Relaxed structures: P63mc CdSe(0001)A on R-3 ZnGeO3(0001)

4 cells of CdSe(0001)A on 3 of ZnGeO3(0001), with [2-1-10] along [10-10]; the film is strained by −0.7% and −0.7% in the plane and +0.6% along its normal. The learned potential PET-MAD placed the film on the substrate, for up to three pairs of terminations. DFT then relaxed up to 6 Å on each side of the interface, with the rest of the substrate held and the rest of the film rigid, and the same atoms of each slab alone.

The interface (28 Cd, 24 Ge, 72 O, 28 Se and 24 Zn atoms), relaxed in r2SCAN+rVV10:
176
Lattice="0 8.6005 0 -7.4482 -4.3002 0 0 0 56" pbc="T T F"
Zn -4.964 -0.001 7.266
Zn -7.447 4.299 7.266
Zn -2.481 4.299 7.266
O -5.872 -1.62 7.546
O -3.107 0.025 7.543
O -5.917 1.595 7.543
O -0.952 1.595 7.543
O -3.389 2.681 7.546
O -5.59 4.325 7.543
O -0.625 4.325 7.543
O -3.434 5.895 7.543
O -0.906 6.981 7.546
Ge -2.483 -1.434 8.502
Ge -4.966 2.866 8.502
Ge -0.001 2.866 8.502
Ge -4.966 -2.868 8.66
Ge -2.483 1.432 8.66
Ge 0 5.733 8.66
O -6.582 -2.705 9.652
O -4.015 -1.551 9.654
O -6.782 -0.047 9.654
O -1.817 -0.047 9.654
O -4.099 1.595 9.652
O -6.498 2.75 9.654
O -1.532 2.75 9.654
O -4.3 4.253 9.654
O -1.616 5.896 9.652
Zn -4.965 -0.001 10.474
Zn -2.482 4.299 10.474
Zn 0.001 8.599 10.474
Zn -2.483 -1.433 11.368
Zn -4.965 2.867 11.368
Zn 0 2.867 11.368
O -5.615 -1.367 12.156
O -3.457 0.121 12.156
O -5.824 1.246 12.156
O -0.859 1.246 12.156
O -3.132 2.933 12.156
O -5.94 4.421 12.156
O -0.974 4.421 12.156
O -3.342 5.546 12.156
O -0.65 7.234 12.156
Ge -4.965 -2.867 13.064
Ge -2.483 1.433 13.064
Ge 0 5.734 13.064
Ge -4.965 0 13.361
Ge 0 0 13.361
Ge -2.483 4.3 13.361
O -6.474 -2.988 14.27
O -4.316 -1.5 14.27
O -6.589 0.187 14.27
O -1.624 0.187 14.27
O -3.991 1.313 14.27
O -6.798 2.8 14.27
O -1.833 2.8 14.27
O -4.107 4.487 14.27
O -1.509 5.613 14.27
Zn -2.483 -1.433 15.047
Zn -4.965 2.867 15.047
Zn 0 2.867 15.047
Zn -4.965 -2.867 15.975
Zn -2.483 1.433 15.975
Zn 0 5.734 15.975
O -5.94 -1.313 16.752
O -3.342 -0.187 16.752
O -5.615 1.5 16.752
O -0.65 1.5 16.752
O -3.457 2.988 16.752
O -5.824 4.113 16.752
O -0.859 4.113 16.752
O -3.132 5.8 16.752
O -0.974 7.288 16.752
Ge -4.965 0 17.66
Ge 0 0 17.66
Ge -2.483 4.3 17.66
Ge -2.483 -1.433 17.957
Ge -4.965 2.867 17.957
Ge 0 2.867 17.957
O -6.798 -2.933 18.866
O -4.107 -1.246 18.866
O -6.474 -0.121 18.866
O -1.509 -0.121 18.866
O -4.316 1.367 18.866
O -6.589 3.054 18.866
O -1.624 3.054 18.866
O -3.991 4.179 18.866
O -1.833 5.667 18.866
Zn -4.979 -2.867 19.636
Zn -7.433 1.442 19.633
Zn -2.486 1.425 19.613
Zn -2.469 4.306 20.521
Zn -4.963 -0.018 20.61
Zn -0.007 8.59 20.602
O -5.837 -1.645 21.328
O -3.105 0.037 21.292
O -5.955 1.56 21.288
O -3.336 2.722 21.35
O -0.947 1.569 21.378
O -5.603 4.343 21.366
O -0.703 4.319 21.444
O -3.402 5.816 21.428
O -0.882 6.968 21.394
Ge -4.976 2.832 22.299
Ge -7.411 -1.452 22.378
Ge -2.496 -1.414 22.362
Ge -4.968 -2.852 22.528
Ge -7.415 1.41 22.524
Ge -2.501 1.408 22.467
O -4.104 1.555 23.344
O -4.046 -1.528 23.426
O -6.725 -0.043 23.429
O -1.856 -0.021 23.45
O -6.481 2.709 23.445
O -6.551 -2.721 23.467
O -1.553 2.65 23.542
O -4.351 4.246 23.52
O -1.546 5.933 23.561
Zn -2.469 4.294 23.684
Zn -0.016 8.571 24.006
Zn -4.941 0.012 24.283
Cd -4.936 3.783 25.845
Cd -1.609 1.979 25.907
Cd -1.534 6.116 26.015
Se -4.118 1.363 26.371
Se -4.091 6.166 26.434
Se -0.09 3.989 26.451
Se -0.154 8.335 26.482
Cd -4.136 1.448 29.037
Cd -0.365 3.824 29.028
Cd -4.045 5.899 29.015
Cd -0.28 8.16 29.266
Se -5.36 -0.63 30.02
Se -1.64 1.681 29.957
Se -5.216 3.711 29.96
Se -1.57 5.984 29.98
Cd -5.292 -0.512 32.621
Cd -1.567 1.638 32.621
Cd -5.292 3.788 32.621
Cd -1.567 5.938 32.621
Se -4.05 1.638 33.521
Se -0.326 3.788 33.521
Se -4.05 5.938 33.521
Se -0.326 8.088 33.521
Cd -4.049 1.636 36.168
Cd -0.325 3.786 36.168
Cd -4.049 5.937 36.168
Cd -0.325 8.087 36.168
Se -5.29 -0.513 37.065
Se -1.566 1.637 37.065
Se -5.29 3.787 37.065
Se -1.566 5.938 37.065
Cd -5.292 -0.512 39.712
Cd -1.567 1.638 39.712
Cd -5.292 3.788 39.712
Cd -1.567 5.938 39.712
Se -4.05 1.638 40.612
Se -0.326 3.788 40.612
Se -4.05 5.938 40.612
Se -0.326 8.088 40.612
Cd -4.049 1.636 43.26
Cd -0.325 3.786 43.26
Cd -4.049 5.937 43.26
Cd -0.325 8.087 43.26
Se -5.285 -0.507 44.086
Se -1.576 1.637 44.094
Se -5.285 3.781 44.1
Se -1.567 5.939 44.285
Cd -5.184 -0.335 46.702
Cd -1.768 1.635 46.715
Cd -5.183 3.612 46.723
Cd -1.563 5.963 46.998
Se -0.284 3.718 47.684
Se -4.146 5.94 47.713
Se -0.268 8.185 47.728
Se -4.047 1.631 47.936
Cd -6.53 -2.629 48.748

The strained slab of P63mc CdSe(0001)A alone (28 Cd and 28 Se atoms), relaxed in r2SCAN+rVV10:
56
Lattice="0 8.6005 0 -7.4482 -4.3002 0 0 0 35.84" pbc="T T F"
Se -4.21 1.383 6.739
Cd -1.684 1.801 6.742
Cd -5.11 3.78 6.743
Se -0.077 3.791 6.739
Cd -1.672 5.784 6.747
Se -4.196 6.169 6.742
Se -0.336 8.093 6.778
Cd -4.097 1.574 9.376
Cd -0.292 3.776 9.377
Cd -4.093 5.971 9.379
Cd -0.342 8.079 9.459
Se -1.597 1.649 10.31
Se -5.283 3.776 10.31
Se -1.594 5.91 10.311
Se -5.31 -0.525 10.374
Cd -5.303 -0.519 12.969
Cd -1.579 1.631 12.969
Cd -5.303 3.781 12.969
Cd -1.579 5.931 12.969
Se -4.062 1.631 13.869
Se -0.338 3.781 13.869
Se -4.062 5.931 13.869
Se -0.338 8.082 13.869
Cd -4.061 1.629 16.516
Cd -0.337 3.78 16.516
Cd -4.061 5.93 16.516
Cd -0.337 8.08 16.516
Se -5.302 -0.52 17.413
Se -1.578 1.63 17.413
Se -5.302 3.78 17.413
Se -1.578 5.931 17.413
Cd -5.303 -0.519 20.06
Cd -1.579 1.631 20.06
Cd -5.303 3.781 20.06
Cd -1.579 5.931 20.06
Se -4.062 1.631 20.96
Se -0.338 3.781 20.96
Se -4.062 5.931 20.96
Se -0.338 8.082 20.96
Cd -4.061 1.629 23.607
Cd -0.337 3.78 23.607
Cd -4.061 5.93 23.607
Cd -0.337 8.08 23.607
Se -5.297 -0.514 24.433
Se -1.588 1.63 24.441
Se -5.297 3.774 24.448
Se -1.579 5.932 24.633
Cd -5.196 -0.342 27.05
Cd -1.78 1.628 27.063
Cd -5.194 3.605 27.071
Cd -1.575 5.956 27.346
Se -0.296 3.711 28.032
Se -4.158 5.933 28.06
Se -0.28 8.178 28.076
Se -4.059 1.624 28.284
Cd -6.541 -2.636 29.096

The interface (28 Cd, 24 Ge, 72 O, 28 Se and 24 Zn atoms), relaxed in r2SCAN+rVV10:
176
Lattice="0 8.6005 0 -7.4482 -4.3002 0 0 0 57.6" pbc="T T F"
Zn -4.964 -0.001 7.18
Zn -7.447 4.299 7.18
Zn -2.481 4.299 7.18
O -5.872 -1.62 7.459
O -3.107 0.025 7.457
O -5.917 1.595 7.456
O -0.952 1.595 7.456
O -3.389 2.681 7.459
O -5.59 4.325 7.457
O -0.625 4.325 7.457
O -3.434 5.895 7.456
O -0.906 6.981 7.459
Ge -2.483 -1.434 8.416
Ge -4.966 2.866 8.416
Ge -0.001 2.866 8.416
Ge -4.966 -2.868 8.574
Ge -2.483 1.432 8.574
Ge 0 5.733 8.574
O -6.582 -2.705 9.566
O -4.015 -1.551 9.568
O -6.782 -0.047 9.568
O -1.817 -0.047 9.568
O -4.099 1.595 9.566
O -6.498 2.75 9.568
O -1.532 2.75 9.568
O -4.3 4.253 9.568
O -1.616 5.896 9.566
Zn -4.965 -0.001 10.388
Zn -2.482 4.299 10.388
Zn 0.001 8.599 10.388
Zn -2.483 -1.433 11.282
Zn -4.965 2.867 11.282
Zn 0 2.867 11.282
O -5.615 -1.367 12.069
O -3.457 0.121 12.069
O -5.824 1.246 12.069
O -0.859 1.246 12.069
O -3.132 2.933 12.069
O -5.94 4.421 12.069
O -0.974 4.421 12.069
O -3.342 5.546 12.069
O -0.65 7.234 12.069
Ge -4.965 -2.867 12.978
Ge -2.483 1.433 12.978
Ge 0 5.734 12.978
Ge -4.965 0 13.275
Ge 0 0 13.275
Ge -2.483 4.3 13.275
O -6.474 -2.988 14.183
O -4.316 -1.5 14.183
O -6.589 0.187 14.183
O -1.624 0.187 14.183
O -3.991 1.313 14.183
O -6.798 2.8 14.183
O -1.833 2.8 14.183
O -4.107 4.487 14.183
O -1.509 5.613 14.183
Zn -2.483 -1.433 14.96
Zn -4.965 2.867 14.96
Zn 0 2.867 14.96
Zn -4.965 -2.867 15.888
Zn -2.483 1.433 15.888
Zn 0 5.734 15.888
O -5.94 -1.313 16.665
O -3.342 -0.187 16.665
O -5.615 1.5 16.665
O -0.65 1.5 16.665
O -3.457 2.988 16.665
O -5.824 4.113 16.665
O -0.859 4.113 16.665
O -3.132 5.8 16.665
O -0.974 7.288 16.665
Ge -4.965 0 17.574
Ge 0 0 17.574
Ge -2.483 4.3 17.574
Ge -2.483 -1.433 17.871
Ge -4.965 2.867 17.871
Ge 0 2.867 17.871
O -6.798 -2.933 18.779
O -4.107 -1.246 18.779
O -6.474 -0.121 18.779
O -1.509 -0.121 18.779
O -4.316 1.367 18.779
O -6.589 3.054 18.779
O -1.624 3.054 18.779
O -3.991 4.179 18.779
O -1.833 5.667 18.779
Zn -4.971 -2.87 19.555
Zn -2.478 1.43 19.555
Zn 0 5.74 19.555
Zn -4.969 0 20.454
Zn -0.003 0 20.507
Zn -2.486 4.3 20.457
O -5.835 -1.593 21.279
O -3.158 0.046 21.278
O -5.916 1.546 21.278
O -0.966 1.569 21.265
O -3.358 2.711 21.3
O -5.612 4.35 21.264
O -0.673 4.342 21.298
O -3.428 5.85 21.298
O -0.881 6.982 21.263
Ge -2.478 -1.428 22.279
Ge -4.979 2.871 22.28
Ge -0.003 2.858 22.28
Ge -4.977 -2.869 22.431
Ge -2.482 1.427 22.431
Ge -0.002 5.741 22.432
O -6.557 -2.693 23.36
O -4.018 -1.601 23.402
O -6.831 -0.023 23.404
O -1.844 -0.028 23.359
O -4.059 1.624 23.403
O -6.508 2.721 23.362
O -1.534 2.696 23.408
O -4.351 4.277 23.409
O -1.574 5.927 23.41
Zn -4.969 0 23.591
Zn -2.486 4.3 23.578
Zn -0.005 0 23.905
Se -0.038 0 26.326
Cd -1.194 1.989 27.742
Cd -5.189 4.29 27.742
Cd -1.193 6.609 27.734
Se -2.523 4.301 28.391
Cd -5.018 -0.016 28.81
Se -6.272 -2.196 29.013
Se -2.498 -0.001 28.995
Se -6.267 2.171 28.998
Cd -2.529 4.305 31.274
Cd -6.264 -2.165 31.622
Cd -2.508 0.003 31.608
Cd -6.265 2.172 31.61
Se -5.013 0.001 32.437
Se -1.289 2.151 32.437
Se -5.013 4.301 32.437
Se -1.289 6.451 32.437
Cd -5.014 0 35.084
Cd -1.29 2.15 35.084
Cd -5.014 4.3 35.084
Cd -1.29 6.45 35.084
Se -6.256 -2.15 35.984
Se -2.532 0 35.984
Se -6.256 2.15 35.984
Se -2.532 4.3 35.984
Cd -6.254 -2.15 38.631
Cd -2.53 0 38.631
Cd -6.254 2.15 38.631
Cd -2.53 4.3 38.631
Se -5.013 0.001 39.528
Se -1.289 2.151 39.528
Se -5.013 4.301 39.528
Se -1.289 6.451 39.528
Cd -5.014 0 42.175
Cd -1.29 2.15 42.175
Cd -5.014 4.3 42.175
Cd -1.29 6.45 42.175
Se -6.256 -2.15 43.075
Se -2.532 0 43.075
Se -6.256 2.15 43.075
Se -2.532 4.3 43.075
Cd -6.256 -2.15 45.721
Cd -2.534 -0.001 45.726
Cd -6.257 2.151 45.721
Cd -2.535 4.3 45.721
Se -5.016 0 46.635
Se -1.293 2.149 46.634
Se -5.017 4.301 46.564
Se -1.293 6.449 46.637
Cd -5.508 -0.003 49.229
Cd -1.05 2.579 49.228
Cd -5.019 4.305 49.219
Cd -1.049 6.027 49.233
Se -6.229 -2.206 50.328
Se -6.223 2.208 50.324
Se -2.603 4.302 50.324

The strained slab of P63mc CdSe(0001)A alone (28 Cd and 28 Se atoms), relaxed in r2SCAN+rVV10:
56
Lattice="0 8.6005 0 -7.4482 -4.3002 0 0 0 38.4" pbc="T T F"
Se -0.063 -0.004 7.125
Cd -1.182 1.928 8.71
Cd -5.282 4.297 8.716
Cd -1.183 6.657 8.706
Se -2.548 4.293 9.339
Cd -5.021 0.007 9.81
Se -6.286 -2.172 9.968
Se -2.508 -0.007 9.974
Se -6.293 2.176 9.975
Cd -2.544 4.293 12.176
Cd -6.28 -2.178 12.586
Cd -2.518 -0.005 12.592
Cd -6.28 2.165 12.594
Se -5.027 -0.005 13.384
Se -1.303 2.145 13.384
Se -5.027 4.295 13.384
Se -1.303 6.445 13.384
Cd -5.028 -0.006 16.031
Cd -1.304 2.144 16.031
Cd -5.028 4.294 16.031
Cd -1.304 6.444 16.031
Se -6.269 -2.156 16.931
Se -2.545 -0.006 16.931
Se -6.269 2.144 16.931
Se -2.545 4.295 16.931
Cd -6.268 -2.156 19.578
Cd -2.543 -0.006 19.578
Cd -6.268 2.144 19.578
Cd -2.543 4.295 19.578
Se -5.027 -0.005 20.475
Se -1.303 2.145 20.475
Se -5.027 4.295 20.475
Se -1.303 6.445 20.475
Cd -5.028 -0.006 23.122
Cd -1.304 2.144 23.122
Cd -5.028 4.294 23.122
Cd -1.304 6.444 23.122
Se -6.269 -2.156 24.022
Se -2.545 -0.006 24.022
Se -6.269 2.144 24.022
Se -2.545 4.295 24.022
Cd -6.27 -2.156 26.668
Cd -2.547 -0.007 26.673
Cd -6.27 2.145 26.668
Cd -2.549 4.294 26.668
Se -5.031 4.295 27.511
Se -5.03 -0.006 27.582
Se -1.306 2.143 27.581
Se -1.307 6.443 27.584
Cd -5.521 -0.008 30.176
Cd -1.063 2.573 30.175
Cd -5.033 4.299 30.166
Cd -1.062 6.021 30.18
Se -6.243 -2.212 31.275
Se -6.236 2.202 31.27
Se -2.616 4.296 31.271
